Relaxed structures from a DFT study of the fcc Rh(111) / one sheet of graphene / fcc Rh(111) junction

They can include metastable forms and reference structures, such as a clean host or a free molecule. Learned potentials proposed many of the starting structures, and made any amorphous part.

The stack (C32Rh130), relaxed in r2SCAN+rVV10 under constraints:
162
Lattice="9.7386 0 0 -4.8693 8.4339 0 0 0 36" pbc="T T F"
Rh 5.618 0.216 6.5
Rh 2.997 0.865 6.5
Rh 0.375 1.514 6.5
Rh 7.491 2.163 6.5
Rh 4.869 2.811 6.5
Rh 2.247 3.46 6.5
Rh -0.375 4.109 6.5
Rh 6.742 4.758 6.5
Rh 4.12 5.406 6.5
Rh 1.498 6.055 6.5
Rh -1.124 6.704 6.5
Rh -3.746 7.353 6.5
Rh 3.371 8.001 6.5
Rh 1.498 0.433 8.677
Rh 8.615 1.081 8.677
Rh 5.993 1.73 8.677
Rh 3.371 2.379 8.677
Rh 0.749 3.028 8.677
Rh -1.873 3.676 8.677
Rh 5.244 4.325 8.677
Rh 2.622 4.974 8.677
Rh 0 5.623 8.677
Rh -2.622 6.271 8.677
Rh 4.495 6.92 8.677
Rh 1.873 7.569 8.677
Rh -0.749 8.218 8.677
Rh 0 0.001 10.835
Rh 7.122 0.646 10.834
Rh 4.489 1.306 10.833
Rh 1.868 1.944 10.834
Rh -0.751 2.582 10.837
Rh 6.363 3.235 10.833
Rh 3.755 3.894 10.833
Rh 1.133 4.536 10.83
Rh -1.509 5.186 10.83
Rh 5.618 5.846 10.834
Rh 3.01 6.494 10.837
Rh 0.375 7.148 10.83
Rh -2.259 7.794 10.838
Rh 5.622 0.21 13.015
Rh 2.993 0.852 13.023
Rh 0.37 1.516 13.041
Rh 7.508 2.169 13.022
Rh 4.87 2.813 12.995
Rh 2.238 3.465 13.015
Rh -0.367 4.098 12.977
Rh 6.749 4.767 13.015
Rh 4.11 5.419 13.023
Rh 1.508 6.071 12.978
Rh -1.138 6.707 12.978
Rh -3.743 7.359 13.041
Rh 3.375 8 13.041
Rh 0.001 5.624 15.016
Rh 5.97 1.751 15.114
Rh 3.4 2.394 15.114
Rh 5.241 4.296 15.115
Rh 1.479 0.479 15.24
Rh 8.588 1.044 15.239
Rh -1.842 3.637 15.216
Rh 2.644 5.021 15.216
Rh 4.544 6.918 15.24
Rh -0.799 8.215 15.216
Rh 0.779 2.997 15.273
Rh -2.664 6.264 15.271
Rh 1.887 7.613 15.273
C -0.001 5.625 17.096
C -1.244 4.9 17.208
C 1.247 4.911 17.207
C -0.008 7.064 17.207
C -1.259 3.492 17.34
C 2.475 5.602 17.338
C -1.22 7.782 17.339
C 0.006 2.8 17.354
C 1.237 3.494 17.371
C -2.466 5.618 17.371
C -2.452 7.031 17.352
C 2.442 7.045 17.353
C 1.225 7.763 17.371
C 1.235 0.701 17.52
C 8.515 0.724 17.523
C 4.854 7.017 17.519
C 0.012 1.422 17.775
C -3.648 7.715 17.771
C 3.631 7.738 17.775
C 3.642 0.676 17.923
C 2.425 1.394 17.941
C 7.319 1.408 17.942
C 7.332 2.821 17.923
C 3.629 4.945 17.923
C 4.86 5.639 17.94
C 6.086 0.657 17.955
C 2.391 2.837 17.956
C 6.126 4.947 17.954
C 4.874 1.375 18.087
C 3.619 3.528 18.087
C 6.11 3.539 18.086
C 4.868 2.814 18.198
Rh 2.979 0.826 20.022
Rh 7.53 2.175 20.023
Rh 4.087 5.442 20.021
Rh 5.665 0.224 20.079
Rh 0.323 1.521 20.054
Rh 2.222 3.417 20.078
Rh 6.709 4.802 20.078
Rh -3.722 7.395 20.055
Rh 3.387 7.96 20.054
Rh -0.375 4.143 20.179
Rh 1.466 6.045 20.18
Rh -1.103 6.688 20.18
Rh 4.865 2.814 20.278
Rh 1.491 0.439 22.253
Rh 8.61 1.079 22.253
Rh 6.005 1.732 22.316
Rh 3.359 2.368 22.316
Rh 0.756 3.019 22.271
Rh -1.883 3.672 22.279
Rh 5.233 4.341 22.317
Rh 2.628 4.974 22.279
Rh -0.004 5.626 22.299
Rh -2.641 6.269 22.272
Rh 4.496 6.923 22.253
Rh 1.873 7.587 22.271
Rh -0.756 8.229 22.279
Rh -0.003 0.004 24.459
Rh 7.125 0.644 24.456
Rh 4.491 1.29 24.464
Rh 1.856 1.945 24.456
Rh -0.752 2.592 24.46
Rh 6.375 3.252 24.464
Rh 3.734 3.903 24.464
Rh 1.111 4.544 24.461
Rh -1.497 5.203 24.461
Rh 5.617 5.857 24.457
Rh 2.999 6.495 24.46
Rh 0.377 7.133 24.461
Rh -2.256 7.792 24.46
Rh 5.615 0.221 26.616
Rh 2.993 0.87 26.616
Rh 0.372 1.519 26.616
Rh 7.488 2.167 26.616
Rh 4.866 2.816 26.616
Rh 2.244 3.465 26.616
Rh -0.378 4.114 26.616
Rh 6.739 4.762 26.616
Rh 4.117 5.411 26.616
Rh 1.495 6.06 26.616
Rh -1.127 6.709 26.616
Rh -3.749 7.357 26.616
Rh 3.368 8.006 26.616
Rh 1.495 0.437 28.794
Rh 8.612 1.086 28.794
Rh 5.99 1.735 28.794
Rh 3.368 2.384 28.794
Rh 0.746 3.032 28.794
Rh -1.876 3.681 28.794
Rh 5.241 4.33 28.794
Rh 2.619 4.979 28.794
Rh -0.003 5.627 28.794
Rh -2.625 6.276 28.794
Rh 4.492 6.925 28.794
Rh 1.87 7.574 28.794
Rh -0.752 8.222 28.794

The stack (C32Rh130), relaxed in r2SCAN+rVV10 under constraints:
162
Lattice="9.7386 0 0 -4.8693 8.4339 0 0 0 36" pbc="T T F"
Rh 5.618 0.216 6.5
Rh 2.997 0.865 6.5
Rh 0.375 1.514 6.5
Rh 7.491 2.163 6.5
Rh 4.869 2.811 6.5
Rh 2.247 3.46 6.5
Rh -0.375 4.109 6.5
Rh 6.742 4.758 6.5
Rh 4.12 5.406 6.5
Rh 1.498 6.055 6.5
Rh -1.124 6.704 6.5
Rh -3.746 7.353 6.5
Rh 3.371 8.001 6.5
Rh 1.498 0.433 8.677
Rh 8.615 1.081 8.677
Rh 5.993 1.73 8.677
Rh 3.371 2.379 8.677
Rh 0.749 3.028 8.677
Rh -1.873 3.676 8.677
Rh 5.244 4.325 8.677
Rh 2.622 4.974 8.677
Rh 0 5.623 8.677
Rh -2.622 6.271 8.677
Rh 4.495 6.92 8.677
Rh 1.873 7.569 8.677
Rh -0.749 8.218 8.677
Rh 7.121 0.652 10.845
Rh 4.5 1.294 10.828
Rh 1.867 1.945 10.828
Rh -0.746 2.604 10.831
Rh 6.379 3.249 10.835
Rh 3.747 3.9 10.828
Rh 1.114 4.55 10.835
Rh -1.498 5.191 10.818
Rh 5.624 5.833 10.831
Rh 2.993 6.491 10.845
Rh 0.367 7.136 10.831
Rh -2.249 7.774 10.834
Rh 4.87 8.43 10.845
Rh 5.63 0.224 13.026
Rh 2.992 0.857 12.983
Rh 0.375 1.503 13.026
Rh 7.49 2.154 13.017
Rh 4.881 2.815 12.983
Rh 2.241 3.472 12.983
Rh -0.359 4.096 13.012
Rh 6.722 4.755 13.012
Rh 4.11 5.416 13.025
Rh 1.51 6.062 13.017
Rh -1.117 6.726 13.011
Rh -3.754 7.362 13.017
Rh 3.372 8.004 13.03
Rh 3.372 2.382 15.016
Rh -1.86 3.703 15.111
Rh -0.026 5.623 15.111
Rh -2.606 6.251 15.111
Rh 8.564 1.091 15.232
Rh 0.74 2.998 15.228
Rh 5.222 4.352 15.227
Rh 4.529 6.963 15.232
Rh 1.893 7.522 15.232
Rh -0.715 8.227 15.229
Rh 1.48 0.388 15.278
Rh 6.043 1.739 15.277
Rh 2.593 5.016 15.278
C 3.372 2.378 17.101
C 3.384 0.94 17.217
C 2.121 3.087 17.215
C 4.612 3.107 17.218
C 4.594 0.224 17.349
C 0.931 0.955 17.35
C 5.825 0.976 17.35
C 0.896 2.398 17.348
C 4.627 4.513 17.348
C 2.15 0.238 17.371
C 5.837 2.39 17.37
C 2.13 4.507 17.369
C 3.36 5.203 17.351
C 8.257 0.988 17.513
C 2.134 7.303 17.516
C 4.595 7.277 17.515
C 7.021 0.289 17.756
C 9.478 0.263 17.759
C 3.357 6.582 17.759
C 8.249 2.364 17.941
C -0.259 3.057 17.93
C 5.776 5.183 17.931
C 0.946 6.608 17.943
C 5.791 6.596 17.942
C -0.269 7.328 17.931
C 6.983 3.056 17.96
C 0.98 5.166 17.961
C -2.715 7.346 17.961
C -0.248 4.475 18.1
C 6.998 4.465 18.099
C -1.503 6.629 18.1
C -1.497 5.189 18.205
Rh -0.717 2.559 20.024
Rh 5.575 5.829 20.025
Rh 0.391 7.179 20.025
Rh -0.018 0.041 20.06
Rh 7.093 0.61 20.062
Rh 6.399 3.201 20.081
Rh 1.146 4.586 20.081
Rh 3.044 6.483 20.061
Rh -2.296 7.779 20.082
Rh 4.472 1.316 20.183
Rh 1.903 1.958 20.183
Rh 3.743 3.86 20.182
Rh -1.496 5.189 20.283
Rh 1.496 0.416 22.274
Rh 8.612 1.081 22.256
Rh 6.01 1.735 22.275
Rh 3.373 2.378 22.302
Rh 0.741 3.03 22.282
Rh -1.864 3.662 22.32
Rh 5.252 4.331 22.282
Rh 2.612 4.984 22.274
Rh 0.01 5.636 22.32
Rh -2.636 6.271 22.32
Rh 4.498 6.923 22.256
Rh 1.877 7.565 22.256
Rh -0.745 8.208 22.281
Rh 5.625 0.211 24.464
Rh 2.991 0.87 24.463
Rh 0.369 1.508 24.463
Rh 7.491 2.146 24.46
Rh 4.866 2.799 24.464
Rh 2.258 3.46 24.463
Rh -0.365 4.1 24.468
Rh 6.732 4.751 24.468
Rh 4.121 5.411 24.463
Rh 1.513 6.059 24.46
Rh -1.122 6.713 24.467
Rh -3.757 7.359 24.46
Rh 3.372 7.999 24.463
Rh 7.117 0.646 26.62
Rh 4.495 1.295 26.62
Rh 1.873 1.943 26.62
Rh -0.749 2.592 26.62
Rh 6.368 3.241 26.62
Rh 3.746 3.89 26.62
Rh 1.124 4.539 26.62
Rh -1.498 5.187 26.62
Rh 5.619 5.836 26.62
Rh 2.997 6.485 26.62
Rh 0.375 7.134 26.62
Rh -2.247 7.782 26.62
Rh 4.87 8.431 26.62
Rh 1.499 0.43 28.797
Rh 8.616 1.078 28.797
Rh 5.994 1.727 28.797
Rh 3.372 2.376 28.797
Rh 0.75 3.025 28.797
Rh -1.872 3.674 28.797
Rh 5.244 4.322 28.797
Rh 2.623 4.971 28.797
Rh 0.001 5.62 28.797
Rh -2.621 6.269 28.797
Rh 4.495 6.917 28.797
Rh 1.873 7.566 28.797
Rh -0.749 8.215 28.797

The stack (C32Rh130), relaxed in r2SCAN+rVV10 under constraints:
162
Lattice="9.7386 0 0 -4.8693 8.4339 0 0 0 36" pbc="T T F"
Rh 5.618 0.216 6.5
Rh 2.997 0.865 6.5
Rh 0.375 1.514 6.5
Rh 7.491 2.163 6.5
Rh 4.869 2.811 6.5
Rh 2.247 3.46 6.5
Rh -0.375 4.109 6.5
Rh 6.742 4.758 6.5
Rh 4.12 5.406 6.5
Rh 1.498 6.055 6.5
Rh -1.124 6.704 6.5
Rh -3.746 7.353 6.5
Rh 3.371 8.001 6.5
Rh 1.498 0.433 8.677
Rh 8.615 1.081 8.677
Rh 5.993 1.73 8.677
Rh 3.371 2.379 8.677
Rh 0.749 3.028 8.677
Rh -1.873 3.676 8.677
Rh 5.244 4.325 8.677
Rh 2.622 4.974 8.677
Rh 0 5.623 8.677
Rh -2.622 6.271 8.677
Rh 4.495 6.92 8.677
Rh 1.873 7.569 8.677
Rh -0.749 8.218 8.677
Rh 7.104 0.654 10.84
Rh 4.502 1.304 10.842
Rh 1.884 1.955 10.837
Rh -0.756 2.607 10.83
Rh 6.361 3.247 10.835
Rh 3.747 3.888 10.837
Rh 1.116 4.54 10.829
Rh -1.502 5.2 10.832
Rh 5.619 5.825 10.839
Rh 2.992 6.479 10.834
Rh 0.383 7.133 10.83
Rh -2.235 7.783 10.834
Rh -4.869 8.432 10.823
Rh 5.63 0.218 13.036
Rh 3.006 0.883 13.006
Rh 0.372 1.524 12.973
Rh 7.473 2.167 13.002
Rh 2.242 3.454 13.028
Rh -0.373 4.103 13.01
Rh 6.735 4.773 13.041
Rh 4.129 5.402 13.008
Rh 1.508 6.067 13.015
Rh -1.133 6.708 13.016
Rh -3.734 7.352 12.984
Rh 3.372 7.998 12.986
Rh 4.869 2.809 13.068
Rh 1.521 0.455 15.088
Rh 8.588 1.089 15.088
Rh -1.885 3.701 15.114
Rh 2.605 4.97 15.112
Rh 0.001 5.629 15.114
Rh 4.532 6.886 15.127
Rh -0.726 8.207 15.114
Rh 5.981 1.726 15.329
Rh 3.387 2.406 15.327
Rh 0.685 3.025 15.288
Rh 5.228 4.306 15.266
Rh 1.93 7.519 15.309
Rh -2.592 6.315 15.354
C 0.074 0 17.128
C 1.317 0.713 17.181
C 8.572 0.726 17.18
C 1.284 2.168 17.234
C 4.935 7.005 17.234
C -3.523 6.31 17.346
C 2.459 8.406 17.294
C 2.526 2.86 17.412
C 6.109 0.709 17.45
C 3.731 2.121 17.492
C 6.153 2.124 17.503
C 0.069 2.849 17.499
C 4.95 4.228 17.496
C -1.145 2.101 17.581
C -2.329 7.032 17.569
C 2.491 7.034 17.625
C 2.484 0.028 17.676
C 6.179 4.926 17.731
C 3.75 6.355 17.741
C 3.675 0.746 17.923
C 4.937 2.825 17.878
C 7.382 2.76 17.922
C 2.524 4.202 17.934
C 3.763 4.949 17.919
C 4.953 0.051 18.005
C -2.381 4.21 18.033
C 0.073 4.191 18.043
C -1.143 4.915 18.15
C 1.307 4.917 18.088
C 1.315 6.347 18.1
C -1.17 6.362 18.122
C 0.071 7.063 18.138
Rh 2.919 0.881 19.989
Rh 6.649 4.798 20.047
Rh 4.071 5.53 20.009
Rh 5.542 0.29 20.127
Rh 7.483 2.209 20.068
Rh 4.829 2.856 20.096
Rh 2.245 3.548 20.103
Rh -0.393 4.163 20.149
Rh 0.346 1.564 20.213
Rh 1.47 6.152 20.213
Rh -1.202 6.743 20.216
Rh -3.817 7.421 20.225
Rh 3.331 8.1 20.22
Rh 1.46 0.505 22.314
Rh 8.562 1.152 22.321
Rh 5.945 1.795 22.275
Rh 3.319 2.438 22.255
Rh 0.712 3.105 22.314
Rh -1.926 3.738 22.305
Rh 5.19 4.387 22.265
Rh 2.583 5.037 22.318
Rh -2.671 6.316 22.321
Rh 4.45 6.973 22.324
Rh 1.814 7.637 22.333
Rh -0.803 8.289 22.323
Rh -0.047 5.683 22.364
Rh 9.692 0.068 24.513
Rh 7.071 0.724 24.489
Rh 4.449 1.374 24.483
Rh 1.833 2.006 24.485
Rh -0.798 2.652 24.487
Rh 6.313 3.309 24.48
Rh 3.702 3.953 24.483
Rh 1.084 4.598 24.494
Rh -1.557 5.25 24.493
Rh 5.564 5.899 24.486
Rh 2.961 6.553 24.489
Rh 0.328 7.212 24.497
Rh -2.301 7.858 24.487
Rh 5.571 0.283 26.646
Rh 2.949 0.932 26.646
Rh 0.327 1.58 26.646
Rh 7.444 2.229 26.646
Rh 4.822 2.878 26.646
Rh 2.2 3.527 26.646
Rh -0.422 4.175 26.646
Rh 6.695 4.824 26.646
Rh 4.073 5.473 26.646
Rh 1.451 6.122 26.646
Rh -1.171 6.771 26.646
Rh -3.793 7.419 26.646
Rh 3.324 8.068 26.646
Rh 1.451 0.499 28.823
Rh 8.568 1.148 28.823
Rh 5.946 1.797 28.823
Rh 3.324 2.445 28.823
Rh 0.702 3.094 28.823
Rh -1.92 3.743 28.823
Rh 5.197 4.392 28.823
Rh 2.575 5.041 28.823
Rh -0.047 5.689 28.823
Rh -2.669 6.338 28.823
Rh 4.448 6.987 28.823
Rh 1.826 7.636 28.823
Rh -0.796 8.284 28.823

The stack (C32Rh129), relaxed in r2SCAN+rVV10 under constraints:
161
Lattice="9.7386 0 0 -4.8693 8.4339 0 0 0 36" pbc="T T F"
Rh 5.618 0.216 6.5
Rh 2.997 0.865 6.5
Rh 0.375 1.514 6.5
Rh 7.491 2.163 6.5
Rh 4.869 2.811 6.5
Rh 2.247 3.46 6.5
Rh -0.375 4.109 6.5
Rh 6.742 4.758 6.5
Rh 4.12 5.406 6.5
Rh 1.498 6.055 6.5
Rh -1.124 6.704 6.5
Rh -3.746 7.353 6.5
Rh 3.371 8.001 6.5
Rh 1.498 0.433 8.677
Rh 8.615 1.081 8.677
Rh 5.993 1.73 8.677
Rh 3.371 2.379 8.677
Rh 0.749 3.028 8.677
Rh -1.873 3.676 8.677
Rh 5.244 4.325 8.677
Rh 2.622 4.974 8.677
Rh 0 5.623 8.677
Rh -2.622 6.271 8.677
Rh 4.495 6.92 8.677
Rh 1.873 7.569 8.677
Rh -0.749 8.218 8.677
Rh 7.126 0.65 10.833
Rh 4.504 1.292 10.83
Rh 1.862 1.943 10.83
Rh -0.75 2.602 10.834
Rh 6.381 3.25 10.837
Rh 3.747 3.904 10.831
Rh 1.113 4.551 10.838
Rh -1.498 5.191 10.836
Rh 5.624 5.837 10.834
Rh 2.991 6.496 10.833
Rh 0.37 7.134 10.834
Rh -2.249 7.772 10.837
Rh 4.865 8.426 10.832
Rh 5.609 0.221 13.015
Rh 3.004 0.854 12.978
Rh 0.382 1.523 13.015
Rh 7.48 2.175 13.023
Rh 4.879 2.827 12.979
Rh 2.233 3.463 12.979
Rh -0.372 4.116 13.041
Rh 6.746 4.756 13.041
Rh 4.124 5.4 13.016
Rh 1.496 6.042 13.022
Rh -1.128 6.706 13.041
Rh -3.729 7.36 13.022
Rh 3.372 8.003 12.994
Rh 3.372 2.381 15.016
Rh 8.611 1.051 15.113
Rh 4.471 6.943 15.112
Rh 1.903 7.583 15.112
Rh 1.528 0.395 15.219
Rh 6.014 1.776 15.219
Rh -1.823 3.672 15.237
Rh 2.574 4.971 15.219
Rh -0.018 5.67 15.238
Rh -2.65 6.234 15.237
Rh 0.709 3.02 15.274
Rh 5.257 4.368 15.275
Rh -0.72 8.189 15.275
C 3.37 2.381 17.095
C 2.126 1.656 17.215
C 4.62 1.667 17.213
C 3.363 3.821 17.214
C 2.109 0.247 17.348
C 5.849 2.356 17.346
C 2.152 4.54 17.347
C 4.614 0.25 17.381
C 0.903 2.369 17.381
C 0.921 3.785 17.35
C 5.811 3.8 17.35
C 4.593 4.524 17.38
C -1.491 7.992 17.352
C -1.513 3.769 17.498
C -2.725 5.916 17.5
C -0.26 5.892 17.499
C -0.278 4.472 17.753
C 7.004 4.495 17.755
C -1.486 6.611 17.756
C 7.006 1.696 17.933
C 8.234 2.392 17.936
C 2.145 5.873 17.934
C 0.928 6.588 17.937
C 5.817 6.597 17.938
C -3.911 8.009 17.933
C -0.243 1.699 17.978
C 4.585 5.85 17.979
C 0.897 8.028 17.979
C 7.007 0.279 18.126
C 9.469 0.282 18.126
C 3.372 6.582 18.127
C 3.37 8.004 18.168
Rh 7.462 2.21 20.016
Rh -0.359 4.145 20.018
Rh 6.756 4.726 20.018
Rh 1.469 6.014 20.017
Rh -1.166 6.708 20.018
Rh -3.699 7.357 20.016
Rh 5.609 0.179 20.068
Rh 2.987 0.897 20.123
Rh 0.34 1.543 20.069
Rh 4.843 2.795 20.124
Rh 2.272 3.453 20.123
Rh 4.155 5.424 20.068
Rh 1.473 0.42 22.227
Rh 8.603 1.06 22.207
Rh 6.015 1.721 22.226
Rh 3.368 2.382 22.235
Rh 0.73 3.021 22.217
Rh -1.875 3.679 22.207
Rh 5.24 4.347 22.217
Rh 2.617 5.003 22.227
Rh -0.003 5.626 22.207
Rh -2.625 6.273 22.207
Rh 4.474 6.943 22.206
Rh 1.895 7.576 22.207
Rh -0.736 8.213 22.217
Rh -0.003 0.007 24.391
Rh 7.111 0.652 24.391
Rh 4.484 1.3 24.399
Rh 1.872 1.958 24.399
Rh -0.752 2.608 24.389
Rh 6.369 3.248 24.402
Rh 3.747 3.891 24.398
Rh 1.118 4.551 24.402
Rh -1.502 5.195 24.4
Rh 5.621 5.839 24.388
Rh 2.995 6.491 24.39
Rh 0.363 7.137 24.389
Rh -2.254 7.785 24.402
Rh 5.615 0.222 26.551
Rh 2.993 0.871 26.551
Rh 0.371 1.519 26.551
Rh 7.488 2.168 26.551
Rh 4.866 2.817 26.551
Rh 2.244 3.466 26.551
Rh -0.378 4.115 26.551
Rh 6.739 4.763 26.551
Rh 4.117 5.412 26.551
Rh 1.495 6.061 26.551
Rh -1.127 6.71 26.551
Rh -3.749 7.358 26.551
Rh 3.367 8.007 26.551
Rh 1.495 0.438 28.728
Rh 8.611 1.087 28.728
Rh 5.989 1.736 28.728
Rh 3.367 2.385 28.728
Rh 0.746 3.033 28.728
Rh -1.876 3.682 28.728
Rh 5.24 4.331 28.728
Rh 2.618 4.98 28.728
Rh -0.004 5.628 28.728
Rh -2.626 6.277 28.728
Rh 4.491 6.926 28.728
Rh 1.869 7.575 28.728
Rh -0.753 8.223 28.728

The stack (C32Rh128), relaxed in r2SCAN+rVV10 under constraints:
160
Lattice="9.7386 0 0 -4.8693 8.4339 0 0 0 36" pbc="T T F"
Rh 5.618 0.206 6.5
Rh 2.996 0.855 6.5
Rh 0.374 1.504 6.5
Rh 7.491 2.152 6.5
Rh 4.869 2.801 6.5
Rh 2.247 3.45 6.5
Rh -0.375 4.099 6.5
Rh 6.741 4.747 6.5
Rh 4.12 5.396 6.5
Rh 1.498 6.045 6.5
Rh -1.124 6.694 6.5
Rh -3.746 7.343 6.5
Rh 3.37 7.991 6.5
Rh 1.498 0.422 8.677
Rh 8.614 1.071 8.677
Rh 5.992 1.72 8.677
Rh 3.37 2.369 8.677
Rh 0.748 3.017 8.677
Rh -1.873 3.666 8.677
Rh 5.243 4.315 8.677
Rh 2.621 4.964 8.677
Rh -0.001 5.613 8.677
Rh -2.623 6.261 8.677
Rh 4.494 6.91 8.677
Rh 1.872 7.559 8.677
Rh -0.75 8.208 8.677
Rh 7.118 0.641 10.838
Rh 4.493 1.287 10.838
Rh 1.876 1.942 10.826
Rh -0.742 2.59 10.84
Rh 6.366 3.236 10.838
Rh 3.739 3.888 10.84
Rh 1.123 4.532 10.829
Rh -1.497 5.176 10.826
Rh 5.613 5.836 10.829
Rh 2.991 6.479 10.826
Rh 0.373 7.12 10.839
Rh -2.25 7.769 10.829
Rh -4.863 8.427 10.829
Rh 5.627 0.233 13.022
Rh 3.018 0.873 13.002
Rh 0.357 1.514 13.011
Rh 7.465 2.151 13.022
Rh 4.886 2.784 13.022
Rh 2.248 3.453 13.021
Rh -0.376 4.101 13.021
Rh 6.743 4.724 13.002
Rh 4.121 5.38 13.011
Rh 1.496 6.049 13.021
Rh -1.108 6.707 13.011
Rh -3.747 7.345 12.991
Rh 3.345 8.005 13.002
Rh 1.501 0.395 15.102
Rh -2.651 6.276 15.102
Rh 4.519 6.931 15.102
Rh 8.62 1.113 15.163
Rh 3.322 2.369 15.215
Rh 0.789 3.017 15.207
Rh -1.849 3.713 15.214
Rh 5.207 4.304 15.163
Rh 2.606 5.002 15.207
Rh -0.022 5.582 15.207
Rh 1.898 7.519 15.215
Rh -0.719 8.185 15.163
C 4.759 1.009 17.109
C 7.225 1.013 17.108
C 5.991 1.723 17.064
C 5.989 3.147 17.108
C 3.53 1.714 17.305
C 8.467 1.696 17.256
C -1.308 3.139 17.288
C 3.545 3.128 17.287
C 4.777 3.881 17.256
C 7.214 3.859 17.304
C 1.128 7.336 17.289
C -0.139 8.027 17.257
C 2.36 8.03 17.304
C 1.108 3.113 17.452
C 2.359 5.234 17.453
C -0.103 5.256 17.455
C -0.116 3.835 17.71
C 2.346 3.812 17.708
C 1.135 5.956 17.711
C -0.117 1.038 17.859
C 2.383 1.042 17.906
C 1.115 1.732 17.874
C -2.533 5.188 17.907
C 4.768 5.209 17.859
C -1.302 5.941 17.876
C 3.551 5.93 17.875
C -1.287 7.355 17.859
C 3.515 7.373 17.907
C 5.992 5.922 18.055
C -3.748 7.346 18.099
C -2.515 8.059 18.055
C 4.757 8.056 18.055
Rh 0.345 1.55 19.948
Rh 4.092 5.356 19.949
Rh -1.078 6.7 19.949
Rh 2.962 0.883 20.001
Rh 2.266 3.487 19.956
Rh -0.362 4.066 19.956
Rh 6.775 4.765 20
Rh 1.454 6.052 19.956
Rh 3.362 7.956 20
Rh 5.611 0.24 20.061
Rh 7.463 2.138 20.061
Rh 4.894 2.792 20.061
Rh 1.486 0.402 22.141
Rh 0.747 3.02 22.142
Rh 2.619 4.968 22.142
Rh -0.004 5.615 22.142
Rh -2.643 6.284 22.141
Rh 4.517 6.918 22.141
Rh 8.637 1.063 22.161
Rh 5.99 1.724 22.173
Rh 3.352 2.361 22.152
Rh -1.878 3.688 22.153
Rh 5.238 4.345 22.161
Rh 1.886 7.555 22.152
Rh -0.774 8.196 22.161
Rh 7.106 0.641 24.335
Rh 4.493 1.3 24.335
Rh 1.87 1.949 24.324
Rh -0.748 2.589 24.337
Rh 6.369 3.233 24.334
Rh 3.74 3.892 24.338
Rh 1.12 4.536 24.334
Rh -1.496 5.181 24.324
Rh 5.616 5.833 24.325
Rh 2.985 6.479 24.324
Rh 0.368 7.127 24.337
Rh -2.25 7.782 24.326
Rh 4.864 8.427 24.326
Rh 5.615 0.212 26.487
Rh 2.993 0.861 26.487
Rh 0.371 1.51 26.487
Rh 7.488 2.159 26.487
Rh 4.866 2.807 26.487
Rh 2.244 3.456 26.487
Rh -0.378 4.105 26.487
Rh 6.739 4.754 26.487
Rh 4.117 5.402 26.487
Rh 1.495 6.051 26.487
Rh -1.127 6.7 26.487
Rh -3.749 7.349 26.487
Rh 3.367 7.997 26.487
Rh 1.495 0.429 28.664
Rh 8.611 1.077 28.664
Rh 5.989 1.726 28.664
Rh 3.367 2.375 28.664
Rh 0.746 3.024 28.664
Rh -1.876 3.672 28.664
Rh 5.24 4.321 28.664
Rh 2.618 4.97 28.664
Rh -0.004 5.619 28.664
Rh -2.626 6.267 28.664
Rh 4.491 6.916 28.664
Rh 1.869 7.565 28.664
Rh -0.753 8.214 28.664

One of the parted halves (C32Rh65), relaxed in r2SCAN+rVV10 with the first 26 atoms held:
97
Lattice="9.7386 0 0 -4.8693 8.4339 0 0 0 36" pbc="T T F"
Rh 5.618 0.216 6.5
Rh 2.997 0.865 6.5
Rh 0.375 1.514 6.5
Rh 7.491 2.163 6.5
Rh 4.869 2.811 6.5
Rh 2.247 3.46 6.5
Rh -0.375 4.109 6.5
Rh 6.742 4.758 6.5
Rh 4.12 5.406 6.5
Rh 1.498 6.055 6.5
Rh -1.124 6.704 6.5
Rh -3.746 7.353 6.5
Rh 3.371 8.001 6.5
Rh 1.498 0.433 8.677
Rh 8.615 1.081 8.677
Rh 5.993 1.73 8.677
Rh 3.371 2.379 8.677
Rh 0.749 3.028 8.677
Rh -1.873 3.676 8.677
Rh 5.244 4.325 8.677
Rh 2.622 4.974 8.677
Rh 0 5.623 8.677
Rh -2.622 6.271 8.677
Rh 4.495 6.92 8.677
Rh 1.873 7.569 8.677
Rh -0.749 8.218 8.677
Rh 0.008 0.001 10.839
Rh 7.121 0.643 10.839
Rh 4.489 1.3 10.835
Rh 1.876 1.95 10.84
Rh -0.744 2.597 10.841
Rh 6.366 3.25 10.836
Rh 3.748 3.898 10.835
Rh 1.127 4.541 10.847
Rh -1.496 5.197 10.843
Rh 5.619 5.848 10.834
Rh 3.003 6.486 10.844
Rh 0.376 7.136 10.842
Rh -2.249 7.791 10.837
Rh 5.638 0.219 13.009
Rh 3.005 0.874 12.999
Rh 0.358 1.534 13.024
Rh 7.494 2.166 13
Rh 4.884 2.811 12.995
Rh 2.24 3.471 13.012
Rh -0.372 4.102 13.03
Rh 6.76 4.741 13.006
Rh 4.126 5.41 13.009
Rh 1.505 6.069 13.026
Rh -1.1 6.696 13.007
Rh -3.75 7.354 13.003
Rh 3.36 8.015 13.026
Rh 1.528 0.429 15.109
Rh 3.391 2.372 15.127
Rh 5.235 4.329 15.138
Rh -2.635 6.29 15.105
Rh -0.758 8.204 15.127
Rh 8.646 1.116 15.198
Rh 5.971 1.723 15.176
Rh 2.662 4.989 15.172
Rh -0.012 5.616 15.201
Rh 4.523 6.948 15.153
Rh 0.802 3.045 15.274
Rh -1.912 3.692 15.258
Rh 1.887 7.571 15.299
C -1.116 3 17.333
C 0.123 3.688 17.344
C 7.416 0.882 17.378
C 6.168 1.591 17.426
C 8.656 1.562 17.401
C 0.086 5.128 17.42
C 2.564 5.097 17.448
C 1.322 5.807 17.419
C 2.557 7.901 17.428
C 7.407 3.727 17.496
C 1.307 7.223 17.462
C 1.333 2.966 17.554
C 6.184 3.007 17.566
C 2.552 3.684 17.619
C 4.981 3.704 17.726
C 3.778 5.807 17.724
C 3.789 7.206 17.685
C 0.114 0.877 17.82
C 4.962 0.884 17.759
C 3.755 2.988 17.758
C -1.111 5.814 17.828
C 0.088 7.919 17.756
C 1.322 1.577 17.895
C 3.757 1.583 17.926
C -2.321 5.116 17.859
C 4.985 5.11 17.882
C -1.104 7.21 18.019
C 4.979 7.915 17.976
C 2.541 0.887 18.093
C 6.201 5.806 18.05
C -3.546 7.212 18.174
C -2.322 7.913 18.195
